Relaxed surfaces of Y2O3 (P-3m1)

Miller indices refer to the conventional cell with roughly a = 3.6 Å, c = 5.9 Å. A slab's termination, or an adsorbate's site, needn't be the most stable one. Unless it was free, the lattice is the bulk crystal's, which may come from another functional.

A (0001) slab (6 O and 4 Y atoms), relaxed in RPBE:
10
Lattice="3.6934 0 0 -1.8467 3.1986 0 0 0 25.5211" pbc="T T F"
O 0 2.132 7.612
Y 1.847 1.066 8.265
O 0 0 9.774
Y 0 2.132 11.269
O 1.847 1.066 11.886
O 0 2.132 13.635
Y 1.847 1.066 14.252
O 0 0 15.747
Y 0 2.132 17.256
O 1.847 1.066 17.909

A (0001) slab with H added as an adsorbate (1 H, 18 O and 12 Y atoms, net moment 1 μB), relaxed in RPBE with the first 21 atoms held:
31
Lattice="0 6.3972 0 -5.5402 3.1986 0 0 0 25.5211" pbc="T T F"
O -3.693 2.132 6.362
O 0 2.132 6.362
O -1.847 5.331 6.362
Y -1.847 1.066 7.015
Y -3.693 4.265 7.015
Y 0 4.265 7.015
O 0 0 8.524
O -1.847 3.199 8.524
O -3.693 6.397 8.524
Y -3.693 2.132 10.019
Y 0 2.132 10.019
Y -1.847 5.331 10.019
O -1.847 1.066 10.636
O -3.693 4.265 10.636
O 0 4.265 10.636
O -3.693 2.132 12.385
O 0 2.132 12.385
O -1.847 5.331 12.385
Y -1.847 1.066 13.002
Y -3.693 4.265 13.002
Y 0 4.265 13.002
O -1.645 3.074 14.55
O -0.202 6.281 14.551
O -3.701 6.635 14.551
Y -0.082 2.18 15.978
Y -1.762 5.38 15.988
Y -3.693 8.435 15.979
O -1.847 1.066 16.756
O 0 4.265 16.756
O -3.692 4.266 17.099
H -3.694 4.264 18.078

A (0001) slab (18 O and 12 Y atoms), relaxed in RPBE with the first 21 atoms held:
30
Lattice="0 6.3972 0 -5.5402 3.1986 0 0 0 25.5211" pbc="T T F"
O -3.693 2.132 6.362
O 0 2.132 6.362
O -1.847 5.331 6.362
Y -1.847 1.066 7.015
Y -3.693 4.265 7.015
Y 0 4.265 7.015
O 0 0 8.524
O -1.847 3.199 8.524
O -3.693 6.397 8.524
Y -3.693 2.132 10.019
Y 0 2.132 10.019
Y -1.847 5.331 10.019
O -1.847 1.066 10.636
O -3.693 4.265 10.636
O 0 4.265 10.636
O -3.693 2.132 12.385
O 0 2.132 12.385
O -1.847 5.331 12.385
Y -1.847 1.066 13.002
Y -3.693 4.265 13.002
Y 0 4.265 13.002
O -1.841 3.195 14.502
O -3.693 6.404 14.502
O -0.006 6.394 14.502
Y -0.003 2.134 16.009
Y -1.844 5.333 16.008
Y -3.693 8.526 16.009
O -1.847 1.066 16.666
O -3.693 4.265 16.652
O 0 4.265 16.666
